Relaxed structures from a DFT study of the ligand transfer F* + Hhfac → hfac* + HF, which hands hfac to the added Hf atom (originally bonded to 6 F) on HfF4(100) with one added HfF4 unit

They can include metastable forms and reference structures, such as a clean host or a free molecule. Learned potentials proposed many of the starting structures, and made any amorphous part.

A slab (C5F138H2Hf33O2), relaxed in r2SCAN+rVV10 with the first 54 atoms held:
180
Lattice="12.5099 0 0 -3.1301 12.1119 0 0 0 32.5" pbc="T T F"
F 6.862 3.337 6
F -0.847 4.198 6.009
F -0.958 9.393 6
F 3.844 10.254 6.009
F 12.185 1.041 6.611
F 3.534 3.062 6.595
F 4.365 7.097 6.611
F 8.224 9.118 6.595
F 9.27 5.714 6.898
F 1.45 11.769 6.898
F 7.005 0.626 7.086
F -0.815 6.682 7.086
F 9.272 3.13 7.294
F 1.452 9.186 7.294
Hf 7.364 2.529 7.61
Hf 10.753 4.718 7.566
Hf -0.456 8.585 7.61
Hf 2.933 10.774 7.566
F 1.586 2.205 8.095
F 6.276 8.261 8.095
F 4.196 5.037 8.199
F 8.885 11.093 8.199
F 5.468 2.561 8.308
F 10.158 8.617 8.308
F 11.482 2.902 8.389
F 3.661 8.958 8.389
Hf -0.117 1.059 8.47
Hf 3.429 3.119 8.461
Hf 4.573 7.115 8.47
Hf 8.118 9.175 8.461
F 7.421 4.031 8.985
F -0.319 5.206 9.028
F -0.399 10.087 8.985
F 4.371 11.262 9.028
F 1.973 4.347 9.243
F 6.662 10.404 9.243
F 10.512 0.708 9.254
F 3.602 1.217 9.28
F 8.157 1.512 9.276
F 6.129 6.044 9.302
F 2.691 6.764 9.254
F 8.292 7.274 9.28
F 0.337 7.568 9.277
F -1.691 12.1 9.302
F 9.638 5.04 9.384
F 1.818 11.096 9.384
F 0.243 1.979 10.409
F 4.248 3.604 10.396
Hf 7.881 5.522 10.368
Hf 1.084 5.927 10.354
F 4.932 8.034 10.41
F 8.938 9.661 10.396
Hf 0.06 11.578 10.368
Hf 5.774 11.983 10.354
F 7.179 0.331 11.429
F 6.29 4.592 11.422
F 2.772 5.392 11.432
F -0.668 6.38 11.406
F 0.839 9.936 11.414
F 5.283 10.253 11.448
F -1.528 10.654 11.407
F 7.441 11.44 11.427
F 4.668 0.403 11.489
F 2.286 0.929 11.509
F 9.457 1.524 11.507
F 8.683 3.909 11.452
F 0.612 4.202 11.474
F 9.347 6.422 11.536
F 6.975 6.971 11.52
F 1.627 7.555 11.527
F -0.025 0.388 12.288
Hf 0.914 2.266 12.335
Hf 4.386 4.42 12.317
F 4.697 6.433 12.342
Hf 5.609 8.327 12.33
F 7.475 9.127 12.349
Hf 9.072 10.48 12.298
F 2.795 3.075 12.383
F 5.195 2.575 12.736
F 3.618 8.597 12.721
F 9.861 8.623 12.732
F 11.437 2.585 12.77
F 2.57 10.8 12.933
Hf 5.964 0.701 13.122
F 7.565 2.048 13.144
Hf 9.421 2.867 13.118
Hf 10.66 6.78 13.144
F -0.26 8.142 13.118
Hf 1.626 8.941 13.091
F 10.334 4.761 13.156
F -0.129 5.765 13.824
F 8.033 4.234 13.925
F 5.597 9.679 13.927
F 0.333 10.303 13.911
F -2.129 10.824 13.882
F 4.051 0.526 13.953
F 9.737 0.926 13.978
F 1.556 1.156 13.976
F 0.972 3.566 14.001
F 5.655 4.767 13.95
F 3.157 4.9 14.025
F 8.705 6.614 14.023
F 6.29 7.279 14.041
F 7.886 10.919 13.978
F 4.433 11.819 14.023
F 1.916 7.12 14.088
F 2.501 9.426 14.99
F 6.09 1.43 15.084
F 10.01 3.14 15.063
Hf 1.403 5.289 15.071
Hf 7.155 5.684 15.079
F -1.711 7.434 15.076
Hf 6.153 11.311 15.088
Hf -0.668 11.71 15.051
F -1.021 9.828 15.919
F -0.274 4.368 16.034
F 2.827 1.333 16.104
F 7.007 9.658 16.055
F 8.414 0.791 16.19
F 6.71 3.864 16.164
F 8.829 5.146 16.18
F 5.403 6.035 16.18
F 0.426 6.7 16.155
F 4.565 10.457 16.208
F 1.072 11.32 16.17
F -2.298 11.962 16.287
F 2.168 3.865 16.43
F 2.815 6.268 16.354
F 7.572 12.036 16.393
F 7.551 7.221 16.45
F 1.093 8.839 16.932
Hf 2.605 10.202 16.925
Hf 6.955 1.989 16.987
F 11.312 2.194 17.032
Hf 10.443 4.084 16.97
Hf -0.883 8.056 17.1
F 4.914 2.317 17.182
F 6.288 0.032 17.347
F 10.749 6.096 17.271
F 8.755 2.947 17.398
F 9.624 8.408 17.393
F 3.628 8.482 17.516
Hf 3.011 2.553 17.828
Hf 4.173 6.51 17.818
Hf 12.089 0.467 17.888
F 1.036 1.995 17.939
Hf 7.541 8.749 17.878
F 4.079 4.507 17.983
F 8.537 10.536 18.131
F 5.946 7.234 18.396
F -0.823 9.757 18.386
F 3.325 0.634 18.495
F 6.066 9.782 18.501
F -0.153 7.334 18.704
F 1.801 10.468 18.706
F 10.785 4.015 18.821
F 6.837 2.129 18.857
F -2.063 11.904 19.096
F 10.929 0.813 19.32
F 3.218 6.564 19.437
F 2.789 3.006 19.64
F 8.167 8.122 19.607
Hf -0.176 11.109 19.876
H 9.557 8.077 20.365
F 9.38 5.781 20.542
O -2.015 8.24 20.652
O 0.516 9.321 20.738
F 1.149 12.091 20.798
F 3.054 8.797 21.203
C -1.456 7.253 21.281
C 0.747 8.302 21.405
F -1.32 11.113 21.374
C 10.147 6.065 21.603
C -0.15 7.254 21.688
F 10.832 4.982 21.944
C 2.165 8.232 22.014
H 0.219 6.393 22.224
F 2.542 6.978 22.271
F 9.334 6.399 22.617
F 2.155 8.912 23.172

A slab (C5F138H2Hf33O2), relaxed in r2SCAN+rVV10 with the first 54 atoms held:
180
Lattice="12.5099 0 0 -3.1301 12.1119 0 0 0 32.5" pbc="T T F"
F 6.862 3.337 6
F -0.847 4.198 6.009
F -0.958 9.393 6
F 3.844 10.254 6.009
F 12.185 1.041 6.611
F 3.534 3.062 6.595
F 4.365 7.097 6.611
F 8.224 9.118 6.595
F 9.27 5.714 6.898
F 1.45 11.769 6.898
F 7.005 0.626 7.086
F -0.815 6.682 7.086
F 9.272 3.13 7.294
F 1.452 9.186 7.294
Hf 7.364 2.529 7.61
Hf 10.753 4.718 7.566
Hf -0.456 8.585 7.61
Hf 2.933 10.774 7.566
F 1.586 2.205 8.095
F 6.276 8.261 8.095
F 4.196 5.037 8.199
F 8.885 11.093 8.199
F 5.468 2.561 8.308
F 10.158 8.617 8.308
F 11.482 2.902 8.389
F 3.661 8.958 8.389
Hf -0.117 1.059 8.47
Hf 3.429 3.119 8.461
Hf 4.573 7.115 8.47
Hf 8.118 9.175 8.461
F 7.421 4.031 8.985
F -0.319 5.206 9.028
F -0.399 10.087 8.985
F 4.371 11.262 9.028
F 1.973 4.347 9.243
F 6.662 10.404 9.243
F 10.512 0.708 9.254
F 3.602 1.217 9.28
F 8.157 1.512 9.276
F 6.129 6.044 9.302
F 2.691 6.764 9.254
F 8.292 7.274 9.28
F 0.337 7.568 9.277
F -1.691 12.1 9.302
F 9.638 5.04 9.384
F 1.818 11.096 9.384
F 0.243 1.979 10.409
F 4.248 3.604 10.396
Hf 7.881 5.522 10.368
Hf 1.084 5.927 10.354
F 4.932 8.034 10.41
F 8.938 9.661 10.396
Hf 0.06 11.578 10.368
Hf 5.774 11.983 10.354
F 7.178 0.329 11.429
F 6.289 4.591 11.42
F 2.772 5.391 11.432
F -0.668 6.378 11.405
F 0.841 9.935 11.409
F 5.282 10.254 11.445
F -1.527 10.654 11.411
F 7.444 11.442 11.424
F 4.666 0.399 11.495
F 2.286 0.929 11.51
F 9.455 1.524 11.509
F 8.682 3.912 11.457
F 0.612 4.202 11.475
F 9.347 6.426 11.533
F 6.974 6.97 11.52
F 1.628 7.557 11.523
F -0.023 0.388 12.292
Hf 0.914 2.265 12.335
Hf 4.387 4.419 12.318
F 4.696 6.433 12.342
Hf 5.609 8.327 12.329
F 7.473 9.129 12.344
Hf 9.071 10.481 12.299
F 2.794 3.074 12.383
F 5.193 2.572 12.736
F 3.616 8.595 12.722
F 9.857 8.625 12.736
F 11.437 2.585 12.769
F 2.571 10.798 12.936
Hf 5.968 0.701 13.125
F 7.564 2.05 13.14
Hf 9.422 2.866 13.124
Hf 10.658 6.781 13.142
F -0.264 8.146 13.108
Hf 1.623 8.943 13.084
F 10.333 4.763 13.155
F -0.132 5.766 13.821
F 8.035 4.232 13.935
F 5.658 4.766 13.947
F 5.594 9.682 13.921
F 0.33 10.308 13.906
F -2.132 10.824 13.891
F 4.059 0.525 13.967
F 9.732 0.928 13.982
F 1.561 1.156 13.982
F 0.969 3.565 14.003
F 3.154 4.899 14.022
F 8.706 6.617 14.023
F 6.293 7.281 14.037
F 7.885 10.921 13.971
F 4.43 11.821 14.033
F 1.905 7.12 14.078
F 2.486 9.419 14.994
F 6.097 1.442 15.085
F 10.015 3.143 15.065
Hf 1.397 5.293 15.063
Hf 7.157 5.69 15.081
F -1.699 7.429 15.073
Hf 6.158 11.302 15.095
Hf -0.668 11.708 15.054
F -1.002 9.82 15.923
F -0.276 4.374 16.038
F 2.833 1.331 16.116
F 6.998 9.675 16.057
F 8.418 0.776 16.207
F 6.707 3.873 16.175
F 8.835 5.155 16.18
F 5.389 6.038 16.156
F 0.434 6.702 16.172
F 4.556 10.446 16.204
F 1.064 11.317 16.186
F 2.822 6.277 16.316
F -2.279 11.952 16.311
F 2.166 3.875 16.427
F 7.593 12.054 16.378
F 7.54 7.219 16.457
Hf 2.609 10.201 16.917
Hf 6.96 1.989 16.985
Hf 10.438 4.097 16.979
F 1.094 8.838 16.961
F 11.311 2.211 17.052
Hf -0.885 8.055 17.107
F 4.916 2.309 17.19
F 6.282 0.03 17.339
F 10.759 6.11 17.273
F 9.641 8.451 17.337
F 8.752 2.948 17.387
F 3.621 8.481 17.524
Hf 3.013 2.571 17.82
Hf 4.171 6.506 17.787
Hf 12.079 0.474 17.89
F 1.043 1.997 17.933
Hf 7.569 8.736 17.914
F 4.091 4.502 17.962
F 8.543 10.553 18.147
F 5.911 7.216 18.394
F -0.813 9.788 18.406
F 3.338 0.657 18.532
F 6.08 9.767 18.525
F 1.842 10.454 18.726
F 10.728 4.038 18.834
F -0.183 7.374 18.752
F 6.843 2.108 18.857
F -2.07 11.938 19.128
F 10.926 0.827 19.325
F 3.136 6.519 19.372
F 8.17 7.99 19.536
F 2.785 3.031 19.632
Hf -0.208 11.143 19.864
F -1.889 8.457 20.671
O 0.622 9.343 20.736
H 2.367 9.455 20.841
F 1.205 11.987 20.809
O 3.146 8.928 21.143
F -1.222 6.491 21.3
C 0.39 8.228 21.27
F 4.949 7.048 21.427
F -1.301 11.118 21.395
C -1.07 7.799 21.484
C 2.723 7.807 21.644
C 1.414 7.403 21.75
H 1.184 6.438 22.174
C 3.864 6.955 22.194
F 3.507 5.677 22.289
F -1.404 8.09 22.751
F 4.178 7.402 23.419

A slab (C5F138H2Hf33O2), relaxed in r2SCAN+rVV10 with the first 54 atoms held:
180
Lattice="12.5099 0 0 -3.1301 12.1119 0 0 0 32.5" pbc="T T F"
F 6.862 3.337 6
F -0.847 4.198 6.009
F -0.958 9.393 6
F 3.844 10.254 6.009
F 12.185 1.041 6.611
F 3.534 3.062 6.595
F 4.365 7.097 6.611
F 8.224 9.118 6.595
F 9.27 5.714 6.898
F 1.45 11.769 6.898
F 7.005 0.626 7.086
F -0.815 6.682 7.086
F 9.272 3.13 7.294
F 1.452 9.186 7.294
Hf 7.364 2.529 7.61
Hf 10.753 4.718 7.566
Hf -0.456 8.585 7.61
Hf 2.933 10.774 7.566
F 1.586 2.205 8.095
F 6.276 8.261 8.095
F 4.196 5.037 8.199
F 8.885 11.093 8.199
F 5.468 2.561 8.308
F 10.158 8.617 8.308
F 11.482 2.902 8.389
F 3.661 8.958 8.389
Hf -0.117 1.059 8.47
Hf 3.429 3.119 8.461
Hf 4.573 7.115 8.47
Hf 8.118 9.175 8.461
F 7.421 4.031 8.985
F -0.319 5.206 9.028
F -0.399 10.087 8.985
F 4.371 11.262 9.028
F 1.973 4.347 9.243
F 6.662 10.404 9.243
F 10.512 0.708 9.254
F 3.602 1.217 9.28
F 8.157 1.512 9.276
F 6.129 6.044 9.302
F 2.691 6.764 9.254
F 8.292 7.274 9.28
F 0.337 7.568 9.277
F -1.691 12.1 9.302
F 9.638 5.04 9.384
F 1.818 11.096 9.384
F 0.243 1.979 10.409
F 4.248 3.604 10.396
Hf 7.881 5.522 10.368
Hf 1.084 5.927 10.354
F 4.932 8.034 10.41
F 8.938 9.661 10.396
Hf 0.06 11.578 10.368
Hf 5.774 11.983 10.354
F 7.178 0.331 11.429
F 6.288 4.594 11.421
F 2.772 5.39 11.431
F -0.668 6.374 11.405
F 0.849 9.931 11.402
F 5.283 10.254 11.446
F -1.524 10.652 11.41
F 7.444 11.443 11.424
F 4.668 0.395 11.492
F 2.287 0.93 11.512
F 9.453 1.523 11.511
F 8.678 3.911 11.455
F 0.611 4.203 11.474
F 9.347 6.429 11.53
F 6.975 6.971 11.519
F 1.63 7.554 11.524
F -0.021 0.389 12.289
Hf 0.912 2.269 12.334
Hf 4.387 4.42 12.319
F 4.695 6.434 12.343
Hf 5.609 8.327 12.332
F 7.474 9.129 12.344
Hf 9.071 10.482 12.299
F 2.794 3.076 12.388
F 5.197 2.573 12.731
F 3.614 8.596 12.725
F 9.857 8.625 12.734
F 11.437 2.584 12.767
F 2.571 10.799 12.947
Hf 5.969 0.702 13.125
F 7.563 2.051 13.148
Hf 9.421 2.866 13.125
F 10.335 4.759 13.14
Hf 10.657 6.777 13.135
F -0.263 8.143 13.099
Hf 1.62 8.942 13.082
F -0.144 5.767 13.846
F 4.047 0.543 13.948
F 8.036 4.234 13.933
F 5.597 9.679 13.924
F 0.325 10.318 13.881
F -2.133 10.832 13.885
F 9.738 0.934 13.989
F 1.552 1.171 13.987
F 0.966 3.576 14.001
F 5.652 4.764 13.952
F 3.154 4.906 14.026
F 8.719 6.609 14.034
F 6.295 7.274 14.037
F 7.884 10.922 13.972
F 4.441 11.823 14.022
F 1.901 7.118 14.088
F 2.474 9.411 14.998
Hf -0.666 11.724 15.04
F 6.087 1.422 15.092
F 10.028 3.151 15.064
Hf 1.403 5.289 15.079
Hf 7.147 5.684 15.091
F -1.69 7.461 15.058
Hf 6.161 11.305 15.099
F -0.985 9.831 15.899
F 2.843 1.32 16.132
F -0.258 4.361 16.067
F 6.993 9.674 16.062
F 1.081 11.32 16.141
F 8.415 0.776 16.205
F 6.702 3.856 16.165
F 8.815 5.136 16.19
F 5.386 6.028 16.185
F 0.43 6.7 16.176
F 4.547 10.449 16.195
F -2.279 11.951 16.298
F 2.192 3.862 16.422
F 2.811 6.275 16.364
F 7.531 7.215 16.45
F 7.592 12.05 16.391
Hf 2.597 10.199 16.909
Hf 6.956 1.982 16.993
Hf 10.435 4.09 16.981
F 1.083 8.83 16.974
F 11.298 2.204 17.083
Hf -0.912 8.063 17.05
F 4.919 2.336 17.206
F 10.737 6.114 17.221
F 9.616 8.465 17.234
F 6.284 0.022 17.346
F 8.749 2.941 17.394
F 3.615 8.498 17.531
Hf 3.011 2.563 17.848
Hf 4.17 6.522 17.833
Hf 12.098 0.459 17.904
F 1.043 1.994 17.923
Hf 7.575 8.732 17.909
F 4.066 4.525 18.021
F 8.559 10.544 18.148
F 5.933 7.228 18.403
F -0.884 9.728 18.38
F 6.101 9.769 18.547
F 3.359 0.672 18.568
F -0.275 7.351 18.739
F 1.713 10.536 18.661
F 10.725 4.078 18.838
F 6.848 2.085 18.866
F -2.026 11.925 19.111
F 10.966 0.813 19.354
F 3.224 6.634 19.463
F 8.283 7.987 19.492
F 2.732 3.054 19.643
Hf -0.159 11.056 19.84
H -0.86 7.461 20.333
O 0.575 9.151 20.622
F 3.293 9.651 20.583
F 1.09 11.982 20.914
O -1.144 6.914 21.102
C 1.36 8.503 21.347
F -1.347 10.779 21.277
C 2.73 9.14 21.681
C -0.151 6.647 21.886
C 1.068 7.274 21.965
F -0.599 4.356 22.055
F 3.577 8.246 22.199
H 1.81 6.845 22.619
F 2.554 10.119 22.569
C -0.478 5.461 22.793
F 10.879 5.679 23.428
F 0.477 5.261 23.704

A slab (C5F137HHf33O2), relaxed in r2SCAN+rVV10 with the first 54 atoms held:
178
Lattice="12.5099 0 0 -3.1301 12.1119 0 0 0 32.5" pbc="T T F"
F 6.862 3.337 6
F -0.847 4.198 6.009
F -0.958 9.393 6
F 3.844 10.254 6.009
F 12.185 1.041 6.611
F 3.534 3.062 6.595
F 4.365 7.097 6.611
F 8.224 9.118 6.595
F 9.27 5.714 6.898
F 1.45 11.769 6.898
F 7.005 0.626 7.086
F -0.815 6.682 7.086
F 9.272 3.13 7.294
F 1.452 9.186 7.294
Hf 7.364 2.529 7.61
Hf 10.753 4.718 7.566
Hf -0.456 8.585 7.61
Hf 2.933 10.774 7.566
F 1.586 2.205 8.095
F 6.276 8.261 8.095
F 4.196 5.037 8.199
F 8.885 11.093 8.199
F 5.468 2.561 8.308
F 10.158 8.617 8.308
F 11.482 2.902 8.389
F 3.661 8.958 8.389
Hf -0.117 1.059 8.47
Hf 3.429 3.119 8.461
Hf 4.573 7.115 8.47
Hf 8.118 9.175 8.461
F 7.421 4.031 8.985
F -0.319 5.206 9.028
F -0.399 10.087 8.985
F 4.371 11.262 9.028
F 1.973 4.347 9.243
F 6.662 10.404 9.243
F 10.512 0.708 9.254
F 3.602 1.217 9.28
F 8.157 1.512 9.276
F 6.129 6.044 9.302
F 2.691 6.764 9.254
F 8.292 7.274 9.28
F 0.337 7.568 9.277
F -1.691 12.1 9.302
F 9.638 5.04 9.384
F 1.818 11.096 9.384
F 0.243 1.979 10.409
F 4.248 3.604 10.396
Hf 7.881 5.522 10.368
Hf 1.084 5.927 10.354
F 4.932 8.034 10.41
F 8.938 9.661 10.396
Hf 0.06 11.578 10.368
Hf 5.774 11.983 10.354
F 7.167 0.322 11.415
F 6.29 4.595 11.42
F 2.774 5.391 11.423
F -0.662 6.392 11.406
F 0.853 9.918 11.385
F -1.522 10.652 11.42
F 7.445 11.44 11.424
F 4.657 0.386 11.51
F 2.288 0.934 11.509
F 9.452 1.514 11.52
F 8.676 3.915 11.469
F 0.607 4.205 11.465
F 9.357 6.435 11.51
F 6.979 6.977 11.513
F 1.622 7.553 11.538
F 5.281 10.255 11.451
F -0.021 0.389 12.286
Hf 0.913 2.271 12.333
Hf 4.387 4.422 12.318
F 4.699 6.433 12.331
Hf 5.606 8.327 12.332
Hf 9.072 10.483 12.306
F 2.795 3.078 12.392
F 7.471 9.134 12.352
F 5.199 2.571 12.729
F 3.611 8.592 12.75
F 9.854 8.627 12.749
F 11.432 2.576 12.753
F 2.589 10.792 12.943
Hf 5.975 0.7 13.117
F 7.566 2.04 13.114
Hf 9.426 2.862 13.133
F 10.332 4.756 13.133
Hf 10.653 6.77 13.126
F -0.275 8.161 13.149
Hf 1.608 8.951 13.082
F -0.136 5.768 13.829
F 0.33 10.393 13.817
F 5.664 4.763 13.946
F 5.592 9.679 13.933
F -2.157 10.854 13.91
F 4.092 0.564 14.006
F 9.72 0.945 14.028
F 1.556 1.163 13.985
F 0.946 3.582 13.978
F 8.041 4.179 13.986
F 3.15 4.942 13.998
F 8.676 6.575 13.968
F 6.296 7.283 14.023
F 7.865 10.937 13.975
F 4.445 11.818 14.025
F 1.902 7.147 14.098
F 2.42 9.446 15.04
F 6.145 1.429 15.087
F 10.091 3.155 15.061
Hf 1.406 5.292 15.076
Hf 7.158 5.689 15.085
F -1.769 7.356 15.061
Hf 6.149 11.296 15.107
Hf -0.66 11.735 15.058
F -0.926 9.729 15.763
F 2.816 1.362 16.115
F -0.231 4.372 16.099
F 5.394 6.117 16.122
F 0.41 6.736 16.144
F 6.98 9.679 16.071
F 6.69 3.894 16.21
F 8.85 5.148 16.173
F 4.503 10.405 16.198
F 1.034 11.301 16.226
F 8.389 0.712 16.258
F 2.233 3.811 16.266
F 2.769 6.308 16.385
F 7.572 7.219 16.426
F -2.216 11.841 16.403
F 7.61 12.05 16.4
Hf 2.58 10.178 16.944
Hf 6.937 1.983 16.976
Hf 10.444 4.09 16.985
Hf -0.932 8.047 17.039
F 11.321 2.197 17.118
F 1.089 8.829 17.069
F 4.932 2.278 17.165
F 9.604 8.48 17.217
F 8.738 2.923 17.324
F 10.771 6.094 17.281
F 3.118 12.093 17.405
F 3.571 8.504 17.64
F 4.143 4.522 17.714
Hf 4.197 6.508 17.801
Hf 12.084 0.446 17.92
Hf 3.003 2.671 17.872
Hf 7.58 8.732 17.908
F 1.075 1.829 17.963
F -0.931 9.933 18.164
F 8.609 10.541 18.175
F 5.943 7.322 18.321
F 3.255 0.656 18.43
F 6.159 9.845 18.558
F -0.407 7.576 18.795
F 1.639 10.515 18.823
F 6.905 2.017 18.876
F 1.998 3.879 18.948
F 10.587 4.026 18.854
F 10.98 0.795 19.392
F 6.039 4.668 19.404
F -2.094 11.895 19.41
F 3.472 6.45 19.526
F 8.259 7.98 19.497
Hf -0.229 11.096 19.627
O 4.188 2.691 19.706
C 5.064 2.805 20.577
C 5.882 4.122 20.629
O 3.875 0.164 20.956
F -0.685 9.895 20.996
F 7.092 3.945 21.145
F 5.218 5.003 21.383
C 5.375 1.876 21.595
C 4.809 0.633 21.69
F 2.603 10.635 22.1
H 6.166 2.127 22.284
C 2.186 11.743 22.733
F 6.328 0.109 23.457
F 1.194 11.403 23.559
